Relaxed surfaces of Ba2Ti3O8 (C2/m)

Miller indices refer to the conventional cell with roughly a = 12.6 Å, b = 6.3 Å, c = 5.2 Å, beta = 109.8°. A slab's termination, or an adsorbate's site, needn't be the most stable one. Unless it was free, the lattice is the bulk crystal's, which may come from another functional.

A (31-1) slab (6 Ba, 24 O and 9 Ti atoms), relaxed in RPBE with the first 13 atoms held:
39
Lattice="7.3925 0 0 0.5131 8.2006 0 0 0 24.891" pbc="T T F"
O 4.725 0.81 11.149
O 1.751 0.297 11.436
Ti 3.075 1.698 11.684
O 1.699 3.062 11.891
O 4.263 3.527 12.051
Ti 2.7 4.698 12.446
Ba 6.137 6.95 12.415
Ba 6.654 2.447 12.476
O 1.136 5.869 12.84
O 3.7 6.334 13
Ti 2.324 7.698 13.207
O 3.135 0.898 13.455
O 0.161 0.385 13.742
O 7.514 5.755 7.922
O 4.476 5.078 8.282
O 4.763 7.921 8.286
Ti 6.048 6.364 8.716
Ba 2.28 7.218 9.026
Ba 0.966 3.592 9.131
O 5.971 2.669 9.324
Ti 5.09 1.026 9.363
O 7.003 7.931 9.504
O 3.347 2.357 9.626
Ti 4.437 4.123 9.807
O 5.959 5.327 10.319
O 2.851 5.107 10.449
O 2.548 4.29 14.442
O 6.833 4.07 14.572
Ti 0.963 5.273 15.084
O 2.052 7.039 15.265
O 5.788 1.465 15.387
Ti 7.188 0.17 15.528
O 6.82 6.727 15.567
Ba 4.433 5.804 15.76
Ba 3.119 2.179 15.865
Ti 6.744 3.033 16.175
O 0.636 1.476 16.605
O 0.923 4.318 16.609
O 5.277 3.642 16.969

A (31-1) slab with H added as an adsorbate (6 Ba, 1 H, 24 O and 9 Ti atoms, net moment 1 μB), relaxed in RPBE with the first 25 atoms held:
40
Lattice="7.3925 0 0 0.5131 8.2006 0 0 0 24.891" pbc="T T F"
O 7.514 5.755 6.672
O 4.476 5.078 7.032
O 4.763 7.921 7.036
Ti 6.048 6.364 7.466
Ba 2.28 7.218 7.776
Ba 0.966 3.592 7.881
Ti 5.09 1.026 8.113
O 5.971 2.669 8.074
O 7.003 7.931 8.254
O 3.347 2.357 8.376
Ti 4.437 4.123 8.557
O 5.959 5.327 9.069
O 2.851 5.107 9.199
O 4.725 0.81 9.899
O 1.751 0.297 10.186
Ti 3.075 1.698 10.434
O 1.699 3.062 10.641
O 4.263 3.527 10.801
Ba 6.654 2.447 11.226
Ti 2.7 4.698 11.196
Ba 6.137 6.95 11.165
O 1.136 5.869 11.59
O 3.7 6.334 11.75
Ti 2.324 7.698 11.957
O 3.135 0.898 12.205
O 0.085 0.362 12.345
O 2.507 4.318 13.236
O 6.807 4.058 13.341
Ti 0.951 5.39 13.603
O 2.072 7.19 14.013
O 5.763 1.471 14.093
Ti 7.233 0.182 14.173
O 6.84 6.746 14.252
Ba 4.407 5.799 14.456
Ba 3.133 2.112 14.565
Ti 6.663 2.999 14.88
O 0.623 1.522 15.265
O 0.891 4.348 15.525
O 5.219 3.634 15.713
H 0.638 4.904 16.277

A (31-1) slab with H added as an adsorbate (6 Ba, 1 H, 24 O and 9 Ti atoms, net moment 1 μB), relaxed in RPBE with the first 25 atoms held:
40
Lattice="7.3925 0 0 0.5131 8.2006 0 0 0 24.891" pbc="T T F"
O 7.514 5.755 6.672
O 4.476 5.078 7.032
O 4.763 7.921 7.036
Ti 6.048 6.364 7.466
Ba 2.28 7.218 7.776
Ba 0.966 3.592 7.881
Ti 5.09 1.026 8.113
O 5.971 2.669 8.074
O 7.003 7.931 8.254
O 3.347 2.357 8.376
Ti 4.437 4.123 8.557
O 5.959 5.327 9.069
O 2.851 5.107 9.199
O 4.725 0.81 9.899
O 1.751 0.297 10.186
Ti 3.075 1.698 10.434
O 1.699 3.062 10.641
O 4.263 3.527 10.801
Ba 6.654 2.447 11.226
Ti 2.7 4.698 11.196
Ba 6.137 6.95 11.165
O 1.136 5.869 11.59
O 3.7 6.334 11.75
Ti 2.324 7.698 11.957
O 3.135 0.898 12.205
O 0.076 0.389 12.369
O 2.625 4.309 13.203
O 6.904 3.989 13.349
Ti 0.96 5.317 13.772
O 2.06 7.11 13.96
Ti 7.147 0.199 14.179
O 6.797 6.745 14.181
O 5.759 1.429 14.317
Ba 4.359 5.883 14.386
Ba 3.195 2.167 14.51
Ti 6.997 3.043 14.961
O 0.767 1.519 15.217
O 0.917 4.403 15.409
O 5.302 3.697 15.945
H 5.473 3.993 16.852

A (31-1) slab (6 Ba, 24 O and 9 Ti atoms), relaxed in RPBE with the first 25 atoms held:
39
Lattice="7.3925 0 0 0.5131 8.2006 0 0 0 24.891" pbc="T T F"
O 7.514 5.755 6.672
O 4.476 5.078 7.032
O 4.763 7.921 7.036
Ti 6.048 6.364 7.466
Ba 2.28 7.218 7.776
Ba 0.966 3.592 7.881
Ti 5.09 1.026 8.113
O 5.971 2.669 8.074
O 7.003 7.931 8.254
O 3.347 2.357 8.376
Ti 4.437 4.123 8.557
O 5.959 5.327 9.069
O 2.851 5.107 9.199
O 4.725 0.81 9.899
O 1.751 0.297 10.186
Ti 3.075 1.698 10.434
O 1.699 3.062 10.641
O 4.263 3.527 10.801
Ba 6.654 2.447 11.226
Ti 2.7 4.698 11.196
Ba 6.137 6.95 11.165
O 1.136 5.869 11.59
O 3.7 6.334 11.75
Ti 2.324 7.698 11.957
O 3.135 0.898 12.205
O 0.114 0.375 12.332
O 2.54 4.319 13.21
O 6.823 4.144 13.285
Ti 0.946 5.313 13.795
O 5.805 1.542 14.014
O 2.036 7.123 13.962
Ti 7.182 0.227 14.158
O 6.798 6.806 14.26
Ba 4.427 5.832 14.491
Ba 3.149 2.184 14.572
Ti 6.75 3.085 14.88
O 0.635 1.528 15.249
O 0.877 4.389 15.343
O 5.271 3.655 15.685

A (31-1) slab (8 Ba, 32 O and 12 Ti atoms), relaxed in r2SCAN with the first 22 atoms held:
52
Lattice="7.3072 0 0 0.433 8.0529 0 0 0 27.9192" pbc="T T F"
Ti 3.016 1.666 11.612
O 1.639 2.997 11.828
O 4.166 3.447 11.964
Ba 5.999 6.819 12.344
Ba 6.539 2.392 12.386
Ti 2.615 4.605 12.365
O 1.065 5.764 12.766
O 3.591 6.214 12.902
Ti 2.214 7.545 13.118
O 3.1 0.868 13.358
O 0.153 0.379 13.641
O 2.462 4.226 14.278
O 6.822 3.737 14.561
Ti 0.834 5.113 14.801
O 6.764 6.444 15.018
O 1.984 6.895 15.153
Ba 3.384 2.213 15.533
Ti 0 0 15.554
Ba 4.356 5.84 15.575
O 5.757 1.158 15.955
O 0.976 1.608 16.091
Ti 6.906 2.94 16.307
O 7.395 5.644 7.959
O 4.427 4.942 8.312
O 4.669 7.716 8.359
Ti 5.926 6.192 8.753
Ba 2.182 7.075 9.015
Ba 0.932 3.495 9.147
O 5.874 2.576 9.376
Ti 5.026 0.947 9.457
O 3.303 2.214 9.646
O 6.836 7.719 9.635
Ti 4.379 3.994 9.836
O 5.884 5.126 10.33
O 2.782 4.978 10.397
O 1.777 0.242 11.332
O 4.695 0.81 11.254
O 0.838 4.364 16.587
O 5.227 3.796 16.665
O 7.574 7.68 17.522
O 4.471 7.533 17.589
Ti 5.543 0.612 18.083
O 6.619 2.391 18.273
O 3.52 4.939 18.285
O 4.048 2.03 18.543
Ti 4.896 3.659 18.462
Ba 1.683 1.111 18.772
Ba 0.866 5.584 18.905
Ti 4.43 6.466 19.167
O 5.686 4.942 19.56
O 5.928 7.717 19.607
O 2.96 7.014 19.961

A (021) slab (8 Ba, 32 O and 12 Ti atoms), relaxed in r2SCAN with the first 18 atoms held:
52
Lattice="7.3072 0 0 0.3276 9.8374 0 0 0 26.1418" pbc="T T F"
Ba 1.202 4.398 11.312
Ti 0.834 0.458 11.693
Ti 4.724 5.32 11.839
Ti 2.943 7.808 11.766
Ba 4.356 1.38 12.219
O 3.096 6.035 12.58
O 1.392 8.468 12.799
O 6.764 0.978 12.937
O 4.64 3.808 13.021
O 6.043 5.874 13.121
O 3.919 8.704 13.205
O 1.984 1.214 13.343
O 0.28 3.647 13.562
Ba 6.327 8.302 13.923
Ti 5.959 4.362 14.303
Ti 0.433 1.874 14.376
Ti 2.542 9.224 14.449
Ba 2.174 5.283 14.829
O 0.101 0.408 8.081
O 4.592 5.317 8.199
O 4.082 8.118 8.246
Ba 2.799 0.639 8.547
O 6.924 3.303 8.679
Ti 3.679 6.688 9.152
Ba 6.897 7.779 9.156
Ti 6.826 1.532 9.292
Ti 5.282 4.007 9.293
O 4.952 1.991 9.526
O 2.029 6.876 9.994
O 1.041 1.881 10.502
O 3.78 4.303 10.508
O 6.174 5.064 10.523
O 7.021 9.774 10.646
O 4.565 7.162 10.759
O 2.769 9.489 10.865
O 0.607 0.193 15.277
O 6.118 2.52 15.383
O 3.989 9.745 15.496
O 4.509 4.618 15.618
O 6.903 5.379 15.634
O 2.335 7.801 15.64
O 1.347 2.805 16.148
O 5.731 7.691 16.616
Ti 5.401 5.674 16.848
Ti 3.857 8.15 16.85
Ba 3.786 1.903 16.986
Ti 7.004 2.994 16.989
O 3.759 6.379 17.463
Ba 0.577 9.043 17.595
O 6.601 1.564 17.896
O 6.091 4.365 17.943
O 3.275 9.274 18.061

A (111) slab (8 Ba, 32 O and 12 Ti atoms), relaxed in r2SCAN with the first 26 atoms held:
52
Lattice="6.9513 0 0 -1.1851 7.977 0 0 0 31.0463" pbc="T T F"
O 6.262 1.778 12.187
O 4.114 2.935 12.994
Ti 4.636 7.828 13.032
O -0.498 4.568 13.208
Ba 2.294 4.647 13.479
O -0.55 7.29 13.567
Ti 5.877 2.806 13.831
O 4.168 6.298 14.096
Ba 2.509 0.965 14.183
O 5.3 1.043 14.454
Ti 5.933 5.76 14.63
O 0.689 2.676 14.668
O 5.492 3.834 15.475
O 0.874 5.372 15.571
Ti 0.433 3.446 16.417
O 5.678 6.529 16.378
O 2.252 0.185 16.592
Ba 5.043 0.264 16.863
O 2.199 2.907 16.951
Ti 0.49 6.4 17.215
O -0.034 1.915 17.48
Ba 4.072 4.559 17.567
O -0.087 4.637 17.839
Ti 1.731 1.377 18.014
O 2.253 6.27 18.053
O 0.105 7.428 18.859
O 1.414 3.851 8.95
O 3.852 5.724 9.209
O 4.415 0.69 9.718
Ba 0.261 1.596 9.844
Ti 2.854 4.23 9.859
O 4.706 3.317 10.169
Ti 3.396 7.048 10.45
Ba -0.504 5.151 10.622
O 2.176 5.534 11.041
O 2.4 2.546 11.062
O 5.085 7.19 11.179
Ti 4.121 2.003 11.318
O 4.043 0.064 12.166
O 3.509 1.164 18.881
Ti 2.245 7.202 19.728
O 1.282 2.016 19.867
O 4.19 3.672 20.005
O 3.967 6.66 19.984
Ba -0.081 4.055 20.424
Ti 2.971 2.157 20.596
O 1.661 5.888 20.877
Ti 3.512 4.975 21.187
Ba -0.846 7.61 21.202
O 3.137 0.538 21.328
O 2.515 3.481 21.838
O 4.952 5.355 22.096

A (110) slab (4 Ba, 16 O and 6 Ti atoms), relaxed in r2SCAN with the first 12 atoms held:
26
Lattice="5.1785 0 0 -2.0994 6.6267 0 0 0 25.6714" pbc="T T F"
O 1.408 5.694 10.594
O 4.188 1.536 10.8
Ti 2.589 0.761 11.545
Ba -0.035 3.747 11.62
O -1.109 6.335 11.763
O 2.081 2.452 12.303
O 3.098 0.432 13.368
O -0.99 3.175 13.908
Ti 2.589 2.122 14.126
Ba 3.114 5.763 14.052
O 0.99 1.348 14.872
O 1.672 3.817 15.078
O 1.082 4.033 8.223
O 4.13 0.232 8.367
Ba 3.337 2.772 8.421
Ti 0.716 5.609 8.879
O -1.117 5.159 9.291
O 1.659 1.085 9.695
Ti 0.12 0.115 10.003
Ti -0.12 2.769 15.668
O 3.519 1.799 15.976
O -0.983 4.352 16.38
Ti 2.363 3.901 16.793
Ba 1.842 0.112 17.251
O 1.049 2.651 17.305
O 1.997 5.477 17.449
